Relaxed structures: Pm-3m Ni3Si(110) on Pm-3n Mo3Ge(110)

2 cells of Ni3Si(110) on 1 of Mo3Ge(110), with [1-10] along [001]; the film is strained by +0.9% and +0.9% in the plane and −0.4% along its normal. The learned potential PET-MAD placed the film on the substrate, for up to three pairs of terminations. DFT then relaxed up to 6 Å on each side of the interface, with the rest of the substrate held and the rest of the film rigid, and the same atoms of each slab alone.

The interface (8 Ge, 24 Mo, 30 Ni and 10 Si atoms), relaxed in r2SCAN+rVV10:
72
Lattice="4.9318 0 0 0 6.9746 0 0 0 38.4" pbc="T T F"
Ge 2.468 3.52 6.527
Ge 0.006 6.944 6.526
Mo 0.003 4.245 7.278
Mo 2.471 6.223 7.285
Mo 1.237 1.746 8.192
Mo 3.703 1.745 8.191
Mo 2.468 4.424 9.014
Mo 0.002 6.04 9.01
Ge 2.47 0.001 9.888
Ge 0.004 3.49 9.887
Mo 0.002 0.881 10.74
Mo 2.469 2.608 10.741
Mo 1.233 5.231 11.613
Mo 3.699 5.231 11.613
Mo 2.466 0.872 12.484
Mo 0 2.615 12.484
Ge 0 0 13.356
Ge 2.466 3.487 13.356
Mo 4.931 4.368 14.231
Mo 2.469 6.094 14.23
Mo 1.235 1.744 15.085
Mo 3.702 1.744 15.081
Mo 2.472 4.323 15.972
Mo 4.931 6.14 15.972
Ge 2.463 0.013 16.82
Ge 0.01 3.474 16.82
Mo 4.929 0.95 17.772
Mo 2.478 2.538 17.767
Mo 1.238 5.232 18.494
Mo 3.704 5.232 18.464
Mo 2.393 0.612 19.495
Mo 0.091 2.878 19.496
Ni 4.849 0.06 20.176
Ni 2.561 3.427 20.159
Ni 1.25 5.234 21.114
Si 3.723 5.218 21.152
Ni 1.248 1.743 21.41
Si 3.713 1.75 21.416
Ni 4.846 3.548 22.329
Ni 2.611 6.913 22.305
Ni 2.381 3.548 22.539
Ni 0.144 6.917 22.564
Ni 3.72 1.743 23.685
Si 1.249 1.752 23.741
Si 1.252 5.224 23.7
Ni 3.72 5.233 23.681
Ni 2.425 0.002 24.824
Ni 0.052 3.487 24.857
Ni 2.522 3.485 24.924
Ni 4.89 0.003 24.957
Ni 1.253 1.744 26.118
Si 3.719 1.744 26.118
Ni 1.253 5.231 26.118
Si 3.719 5.231 26.118
Ni 2.506 0.001 27.297
Ni 2.506 3.488 27.297
Ni 0.045 0 27.358
Ni 0.045 3.488 27.358
Si 1.241 1.745 28.547
Ni 3.73 1.745 28.522
Si 1.241 5.232 28.547
Ni 3.73 5.232 28.522
Ni 2.408 0.001 29.674
Ni 2.408 3.488 29.674
Ni 4.892 0.001 29.865
Ni 4.892 3.488 29.865
Si 3.768 1.747 30.869
Si 3.768 5.234 30.869
Ni 1.288 1.746 30.956
Ni 1.288 5.233 30.956
Ni 2.913 0.002 31.936
Ni 2.913 3.49 31.936

The slab of Pm-3n Mo3Ge(110) alone (8 Ge and 24 Mo atoms), relaxed in r2SCAN+rVV10:
32
Lattice="4.9318 0 0 0 6.9746 0 0 0 25.92" pbc="T T F"
Ge 2.468 3.52 6.587
Ge 0.006 6.944 6.586
Mo 0.003 4.245 7.338
Mo 2.471 6.223 7.344
Mo 1.237 1.746 8.252
Mo 3.703 1.745 8.251
Mo 2.468 4.424 9.074
Mo 0.002 6.04 9.069
Ge 2.47 0.001 9.948
Ge 0.004 3.49 9.947
Mo 0.002 0.881 10.8
Mo 2.469 2.608 10.8
Mo 1.233 5.231 11.672
Mo 3.699 5.231 11.672
Mo 2.466 0.872 12.544
Mo 0 2.615 12.544
Ge 0 0 13.416
Ge 2.466 3.487 13.416
Mo 4.927 4.383 14.284
Mo 2.471 6.08 14.283
Mo 1.232 1.743 15.147
Mo 3.698 1.744 15.148
Mo 2.454 4.302 16.046
Mo 0.013 6.159 16.044
Ge 2.468 0.026 16.831
Ge 0 3.463 16.834
Mo 0 0.925 17.931
Mo 2.468 2.561 17.929
Mo 1.226 5.235 18.48
Mo 3.696 5.233 18.467
Mo 2.638 0.657 19.386
Mo 4.751 2.821 19.389

The strained slab of Pm-3m Ni3Si(110) alone (30 Ni and 10 Si atoms), relaxed in r2SCAN+rVV10:
40
Lattice="4.9318 0 0 0 6.9746 0 0 0 25.6" pbc="T T F"
Ni 2.89 0.004 6.972
Ni 2.89 3.492 6.972
Ni 1.293 1.748 7.944
Ni 1.293 5.235 7.944
Si 3.784 1.748 8.036
Si 3.784 5.235 8.036
Ni 4.91 0.004 9.042
Ni 4.91 3.491 9.042
Ni 2.419 0.004 9.223
Ni 2.419 3.491 9.223
Si 1.251 1.748 10.374
Ni 3.738 1.748 10.381
Si 1.251 5.235 10.374
Ni 3.738 5.235 10.381
Ni 0.049 0.004 11.566
Ni 2.506 0.004 11.602
Ni 0.049 3.491 11.566
Ni 2.506 3.491 11.602
Ni 1.26 1.747 12.804
Si 3.726 1.747 12.804
Ni 1.26 5.235 12.804
Si 3.726 5.235 12.804
Ni 0.053 0.003 14.045
Ni 2.514 0.004 13.984
Ni 0.053 3.491 14.045
Ni 2.514 3.491 13.984
Si 1.249 1.748 15.233
Ni 3.737 1.748 15.209
Si 1.249 5.235 15.233
Ni 3.737 5.235 15.209
Ni 2.415 0.004 16.361
Ni 2.415 3.491 16.361
Ni 4.9 0.004 16.551
Ni 4.9 3.491 16.551
Ni 1.295 1.749 17.643
Si 3.775 1.75 17.556
Ni 1.295 5.236 17.643
Si 3.775 5.237 17.556
Ni 2.92 0.005 18.623
Ni 2.92 3.493 18.623

The interface (8 Ge, 24 Mo, 30 Ni and 10 Si atoms), relaxed in r2SCAN+rVV10:
72
Lattice="4.9318 0 0 0 6.9746 0 0 0 38.4" pbc="T T F"
Ge 2.468 3.52 6.694
Ge 0.006 6.944 6.693
Mo 0.003 4.245 7.445
Mo 2.471 6.223 7.452
Mo 1.237 1.746 8.359
Mo 3.703 1.745 8.358
Mo 2.468 4.424 9.181
Mo 0.002 6.04 9.177
Ge 2.47 0.001 10.055
Ge 0.004 3.49 10.054
Mo 0.002 0.881 10.907
Mo 2.469 2.608 10.907
Mo 1.233 5.231 11.779
Mo 3.699 5.231 11.779
Mo 2.466 0.872 12.651
Mo 0 2.615 12.651
Ge 0 0 13.523
Ge 2.466 3.487 13.523
Mo 0.003 4.367 14.389
Mo 2.468 6.101 14.396
Mo 1.237 1.742 15.26
Mo 3.7 1.743 15.258
Mo 2.472 4.354 16.12
Mo 0.004 6.117 16.121
Ge 2.475 0.038 17.035
Ge 0.005 3.467 16.998
Mo 0.005 0.847 17.935
Mo 2.473 2.652 17.931
Mo 1.234 5.236 18.652
Mo 3.715 5.234 18.665
Mo 0.01 2.572 19.581
Mo 2.456 1.02 19.666
Ni 2.517 3.579 20.568
Ni 4.913 0.014 20.681
Ni 2.456 5.988 20.734
Ni 0.055 4.5 20.834
Ni 1.163 1.963 21.824
Si 3.714 1.966 21.932
Si 3.768 5.482 22.399
Ni 1.243 5.449 22.53
Ni 2.523 0.369 23.168
Ni 2.441 3.538 23.22
Ni 0.028 0.366 23.285
Ni 4.875 3.594 23.277
Si 1.218 1.969 24.556
Ni 3.675 1.959 24.583
Ni 3.625 5.451 24.57
Si 1.165 5.444 24.705
Ni 2.404 0.228 25.728
Ni 2.423 3.698 25.743
Ni 4.877 0.215 25.767
Ni 4.89 3.706 25.765
Ni 1.196 1.961 26.989
Si 3.662 1.961 26.989
Ni 1.196 5.449 26.989
Si 3.662 5.449 26.989
Ni 2.424 0.218 28.202
Ni 4.901 0.217 28.204
Ni 2.424 3.705 28.202
Ni 4.901 3.705 28.204
Si 1.198 1.962 29.417
Ni 3.661 1.962 29.362
Si 1.198 5.45 29.417
Ni 3.661 5.449 29.362
Ni 2.439 0.219 30.673
Ni 4.879 0.218 30.675
Ni 2.439 3.706 30.673
Ni 4.879 3.706 30.675
Si 3.659 1.962 31.665
Si 3.659 5.45 31.665
Ni 1.194 1.962 31.751
Ni 1.194 5.449 31.751

The strained slab of Pm-3m Ni3Si(110) alone (30 Ni and 10 Si atoms), relaxed in r2SCAN+rVV10:
40
Lattice="4.9318 0 0 0 6.9746 0 0 0 24" pbc="T T F"
Ni 2.481 0.237 6.63
Ni 4.897 0.237 6.63
Ni 2.481 3.725 6.63
Ni 4.897 3.725 6.63
Si 3.689 1.981 7.681
Si 3.689 5.468 7.681
Ni 1.222 1.981 7.756
Ni 1.222 5.468 7.756
Ni 2.451 0.237 8.974
Ni 4.925 0.237 8.975
Ni 2.451 3.724 8.974
Ni 4.925 3.724 8.975
Si 1.222 1.981 10.173
Ni 3.688 1.981 10.154
Si 1.222 5.468 10.173
Ni 3.688 5.468 10.154
Ni 2.453 0.237 11.384
Ni 4.922 0.237 11.385
Ni 2.453 3.724 11.384
Ni 4.922 3.724 11.385
Ni 1.222 1.98 12.593
Si 3.688 1.98 12.593
Ni 1.222 5.468 12.593
Si 3.688 5.468 12.593
Ni 2.45 0.237 13.807
Ni 4.927 0.236 13.809
Ni 2.45 3.724 13.807
Ni 4.927 3.724 13.809
Si 1.225 1.981 15.022
Ni 3.687 1.981 14.967
Si 1.225 5.469 15.022
Ni 3.687 5.468 14.967
Ni 2.465 0.238 16.278
Ni 4.905 0.237 16.28
Ni 2.465 3.725 16.278
Ni 4.905 3.725 16.28
Si 3.685 1.981 17.27
Si 3.685 5.469 17.27
Ni 1.22 1.981 17.356
Ni 1.22 5.468 17.356

The interface (8 Ge, 24 Mo, 30 Ni and 10 Si atoms), relaxed in r2SCAN+rVV10:
72
Lattice="4.9318 0 0 0 6.9746 0 0 0 40.32" pbc="T T F"
Ge 0.005 6.923 7.293
Mo 2.47 6.343 8.11
Mo 0.005 4.271 8.185
Mo 1.21 1.716 9.025
Mo 3.726 1.714 9.021
Mo 2.465 4.377 9.634
Mo 0 6.028 9.791
Ge 0.001 3.48 10.697
Ge 2.469 6.945 10.692
Mo 0.001 0.874 11.531
Mo 2.466 2.63 11.491
Mo 1.235 5.219 12.387
Mo 3.692 5.219 12.388
Mo 2.466 0.872 13.253
Mo 0 2.615 13.253
Ge 0 0 14.125
Ge 2.466 3.487 14.125
Mo 0 4.359 14.997
Mo 2.466 6.103 14.997
Mo 1.228 1.749 15.858
Mo 3.697 1.75 15.861
Mo 2.461 4.34 16.738
Mo 4.927 6.101 16.716
Ge 2.458 0.048 17.61
Ge 4.923 3.512 17.603
Mo 4.926 0.846 18.462
Mo 2.447 2.561 18.543
Mo 1.227 5.315 19.286
Mo 3.669 5.321 19.291
Mo 4.907 2.611 20.075
Mo 2.4 0.845 20.412
Ni 4.821 0.167 20.987
Ge 2.518 3.736 21.018
Ni 0.122 4.393 21.535
Ni 3.34 5.839 22.322
Si 0.971 2.081 22.426
Ni 3.585 2.205 22.38
Si 1.13 6.068 22.496
Ni 1.992 4.017 23.383
Ni 4.675 0.492 23.633
Ni 2.268 0.626 23.667
Ni 4.457 4.094 23.775
Ni 0.94 2.318 24.817
Si 3.429 2.321 24.875
Ni 0.998 5.776 24.85
Si 3.404 5.802 24.866
Ni 4.64 0.555 26.041
Ni 2.256 4.035 25.986
Ni 2.171 0.574 26.092
Ni 4.723 4.051 26.118
Si 0.966 2.305 27.284
Ni 3.432 2.305 27.284
Si 0.966 5.792 27.284
Ni 3.432 5.792 27.284
Ni 2.225 0.561 28.524
Ni 4.686 0.561 28.463
Ni 2.225 4.048 28.524
Ni 4.686 4.049 28.463
Ni 0.977 2.306 29.688
Si 3.421 2.306 29.713
Ni 0.977 5.793 29.688
Si 3.421 5.793 29.713
Ni 4.587 0.562 30.84
Ni 4.587 4.049 30.84
Ni 2.14 0.562 31.031
Ni 2.14 4.049 31.031
Si 1.015 2.308 32.035
Si 1.015 5.795 32.035
Ni 3.468 2.307 32.122
Ni 3.468 5.794 32.122
Ni 0.161 0.563 33.102
Ni 0.161 4.05 33.102

The slab of Pm-3n Mo3Ge(110) alone (8 Ge and 24 Mo atoms), relaxed in r2SCAN+rVV10:
32
Lattice="4.9318 0 0 0 6.9746 0 0 0 26.88" pbc="T T F"
Ge 0.005 6.923 6.609
Mo 2.47 6.343 7.426
Mo 0.005 4.271 7.501
Mo 1.21 1.716 8.341
Mo 3.726 1.714 8.338
Mo 2.465 4.377 8.951
Mo 0 6.028 9.108
Ge 0.001 3.48 10.014
Ge 2.469 6.945 10.008
Mo 0.001 0.874 10.847
Mo 2.466 2.63 10.807
Mo 1.235 5.219 11.703
Mo 3.692 5.219 11.705
Mo 2.466 0.872 12.57
Mo 0 2.615 12.57
Ge 0 0 13.442
Ge 2.466 3.487 13.442
Mo 0 4.359 14.313
Mo 2.466 6.103 14.313
Mo 1.226 1.726 15.174
Mo 3.705 1.726 15.174
Mo 2.466 4.324 16.026
Mo 0 6.126 16.079
Ge 0 3.427 16.894
Ge 2.466 6.955 16.89
Mo 2.465 2.501 17.788
Mo 0 0.855 17.988
Mo 1.257 5.171 18.553
Mo 3.675 5.171 18.557
Mo 2.468 0.784 19.442
Mo 0.001 2.84 19.5
Ge 2.466 3.396 20.279
